Relaxed point defects in Ba3SiGe2Cu2Li4S12 (C2)

Each is one defect in a periodic cell, named by the atoms that it adds and removes. Nearby atoms may have rearranged, and its site needn't be the most stable one. Unless it was free, the lattice is the bulk crystal's, which may come from another functional.

P in place of one S atom (Ba9Cu6Ge6Li12PS35Si3, charge -1), relaxed in r2SCAN:
72
Lattice="5.4806 -9.3563 0.0005 5.4806 9.3563 0.0005 -0.1765 0 15.6787" pbc="T T T"
Ba 5.484 -6.67 0.008
Ba 5.481 -0.417 0.004
S 8.054 -4.84 0.889
S 2.567 -1.725 0.868
S 8.055 1.391 0.891
Li 3.227 -3.953 1.414
Li 8.711 -0.841 1.418
Li 3.218 2.281 1.435
S 6.792 -1.842 2.585
S 1.288 1.258 2.577
S 6.781 4.386 2.564
S 4.975 -4.936 2.711
Ge 7.011 -4.045 2.68
Ge 1.531 -0.944 2.669
S 4.969 1.298 2.726
Ge 7.004 2.185 2.678
S 4.974 7.521 2.711
Li 5.049 -7.08 3.939
Li 5.045 -0.857 3.912
Li 5.04 5.364 3.906
S 8.218 -4.538 4.481
S 2.749 -1.456 4.452
S 8.208 1.699 4.484
Ba 3.036 -4.55 5.303
Ba 8.564 -1.412 5.321
Ba 2.993 1.654 5.346
S 5.611 -6.266 6.182
S 5.655 -0.094 6.17
S 5.675 6.153 6.153
Cu 7.3 -4.716 6.676
Cu 1.794 -1.505 6.674
Cu 7.288 1.534 6.677
Si 5.43 -7.643 7.848
S 3.688 -2.706 7.757
Si 5.396 -1.394 7.841
S 9.096 0.471 7.774
S 3.676 3.561 7.761
Si 5.386 4.867 7.825
S 7.135 -2.675 7.9
P 1.649 0.382 7.928
S 7.112 3.571 7.912
Cu 3.411 1.449 8.926
Cu 3.493 -4.703 9
Cu 8.968 -1.562 8.991
S 5.1 -6.313 9.522
S 5.156 -0.106 9.515
S 5.113 6.153 9.503
Ba 7.73 -4.573 10.355
Ba 2.262 -1.434 10.366
Ba 7.74 1.685 10.369
S 2.552 -4.551 11.205
S 8.057 -1.432 11.199
S 2.603 1.693 11.186
Li 5.757 -7.119 11.741
Li 5.752 -0.862 11.779
Li 5.73 5.382 11.765
S 5.807 -4.956 12.964
Ge 3.775 -4.055 12.997
Ge 9.261 -0.935 13.001
S 5.817 1.298 12.97
Ge 3.777 2.188 13.003
S 5.814 7.531 12.966
S 4.017 -1.856 13.118
S 9.495 1.266 13.102
S 3.995 4.394 13.1
Li 7.555 -3.958 14.258
Li 2.084 -0.831 14.252
Li 7.569 2.27 14.261
S 2.739 -4.85 14.791
S 8.212 -1.721 14.791
S 2.733 1.403 14.802
Ba 5.302 5.807 15.673

P in place of one S atom (Ba9Cu6Ge6Li12PS35Si3, charge +1), relaxed in r2SCAN:
72
Lattice="5.4806 -9.3563 0.0005 5.4806 9.3563 0.0005 -0.1765 0 15.6787" pbc="T T T"
Ba 5.487 -6.674 0.002
S 8.068 -4.856 0.906
S 2.591 -1.729 0.913
S 8.091 1.392 0.895
Li 3.241 -3.972 1.42
Li 8.719 -0.85 1.393
Li 3.252 2.258 1.372
S 6.805 -1.856 2.573
S 1.339 1.271 2.595
S 6.798 4.381 2.595
S 4.986 -4.951 2.748
Ge 7.014 -4.054 2.677
Ge 1.519 -0.929 2.668
S 5.013 1.268 2.679
Ge 7.038 2.183 2.668
S 4.973 7.539 2.724
Li 5.063 -7.122 3.904
Li 5.062 -0.895 3.879
Li 5.045 5.383 3.885
S 8.22 -4.515 4.503
S 2.742 -1.441 4.483
S 8.23 1.704 4.501
Ba 3.205 1.751 5.19
Ba 3.063 -4.555 5.294
Ba 8.545 -1.417 5.288
S 5.744 -6.371 6.225
S 5.67 -0.11 6.161
S 5.69 6.174 6.169
Cu 1.771 -1.38 6.59
Cu 7.269 -4.722 6.693
Cu 7.266 1.537 6.665
S 3.656 -2.692 7.762
Si 5.379 -1.397 7.839
S 9.062 0.45 7.808
P 1.631 0.459 7.797
S 3.66 3.589 7.763
Si 5.406 4.886 7.846
Si 5.305 -7.625 7.913
S 7.122 -2.692 7.911
S 7.102 3.558 7.916
Cu 3.299 1.457 8.863
Cu 3.463 -4.702 9.019
Cu 8.955 -1.59 9.026
S 5.114 -0.089 9.492
S 5.123 6.164 9.517
S 5.063 -6.32 9.561
Ba 7.712 -4.539 10.419
Ba 2.266 -1.459 10.419
Ba 7.699 1.697 10.435
S 2.56 -4.532 11.198
S 8.044 -1.423 11.195
S 2.581 1.699 11.157
Li 5.755 -7.124 11.817
Li 5.743 -0.869 11.781
Li 5.737 5.373 11.799
S 5.806 -4.95 12.969
Ge 3.779 -4.052 13.011
Ge 9.257 -0.933 13.007
S 5.802 1.289 12.965
Ge 3.774 2.184 12.996
S 5.806 7.532 12.955
S 3.999 -1.852 13.092
S 9.471 1.265 13.107
S 3.99 4.383 13.092
Li 7.555 -3.976 14.281
Li 2.073 -0.86 14.273
Li 7.554 2.273 14.279
S 2.73 -4.844 14.79
S 8.212 -1.74 14.783
S 2.712 1.381 14.763
Ba 5.323 -0.446 15.657
Ba 5.311 5.8 15.672

P in place of one S atom (Ba9Cu6Ge6Li12PS35Si3, atomic moments summing to 0.7 μB), relaxed in r2SCAN:
72
Lattice="5.4806 -9.3563 0.0005 5.4806 9.3563 0.0005 -0.1765 0 15.6787" pbc="T T T"
Ba 5.48 -6.662 0
S 8.055 -4.842 0.896
S 2.573 -1.722 0.894
S 8.064 1.395 0.894
Li 3.23 -3.957 1.416
Li 8.709 -0.841 1.407
Li 3.23 2.276 1.402
S 6.79 -1.845 2.578
S 1.309 1.268 2.584
S 6.788 4.388 2.58
S 4.973 -4.944 2.725
Ge 7.004 -4.046 2.676
Ge 1.515 -0.932 2.67
S 4.98 1.287 2.705
Ge 7.013 2.187 2.674
S 4.966 7.532 2.719
Li 5.047 -7.101 3.918
Li 5.048 -0.871 3.901
Li 5.042 5.376 3.896
S 8.219 -4.523 4.483
S 2.736 -1.438 4.472
S 8.212 1.701 4.49
Ba 3.058 -4.557 5.301
Ba 8.54 -1.417 5.302
Ba 3.098 1.723 5.25
S 5.667 -6.306 6.178
S 5.649 -0.095 6.168
S 5.677 6.156 6.163
Cu 1.753 -1.43 6.619
Cu 7.296 -4.706 6.67
Cu 7.272 1.538 6.667
S 3.671 -2.698 7.76
Si 5.384 -1.391 7.843
S 9.085 0.462 7.782
S 3.66 3.564 7.76
Si 5.387 4.866 7.838
Si 5.351 -7.608 7.852
S 7.12 -2.678 7.898
P 1.639 0.415 7.858
S 7.103 3.565 7.91
Cu 3.338 1.447 8.903
Cu 3.474 -4.696 9.002
Cu 8.954 -1.575 9
S 5.085 -6.313 9.53
S 5.129 -0.098 9.512
S 5.113 6.156 9.507
Ba 7.714 -4.554 10.378
Ba 2.28 -1.467 10.402
Ba 7.722 1.691 10.392
S 2.555 -4.545 11.203
S 8.05 -1.422 11.195
S 2.58 1.692 11.18
Li 5.748 -7.113 11.777
Li 5.748 -0.867 11.783
Li 5.733 5.378 11.778
S 5.804 -4.946 12.958
Ge 3.772 -4.055 13.007
Ge 9.256 -0.931 13.004
S 5.806 1.297 12.964
Ge 3.773 2.191 12.998
S 5.808 7.533 12.957
S 4.002 -1.854 13.105
S 9.477 1.27 13.102
S 3.988 4.393 13.093
Li 7.549 -3.962 14.266
Li 2.073 -0.843 14.264
Li 7.556 2.276 14.269
S 2.726 -4.843 14.793
S 8.207 -1.726 14.787
S 2.723 1.395 14.781
Ba 5.307 -0.429 15.673
Ba 5.302 5.805 15.67
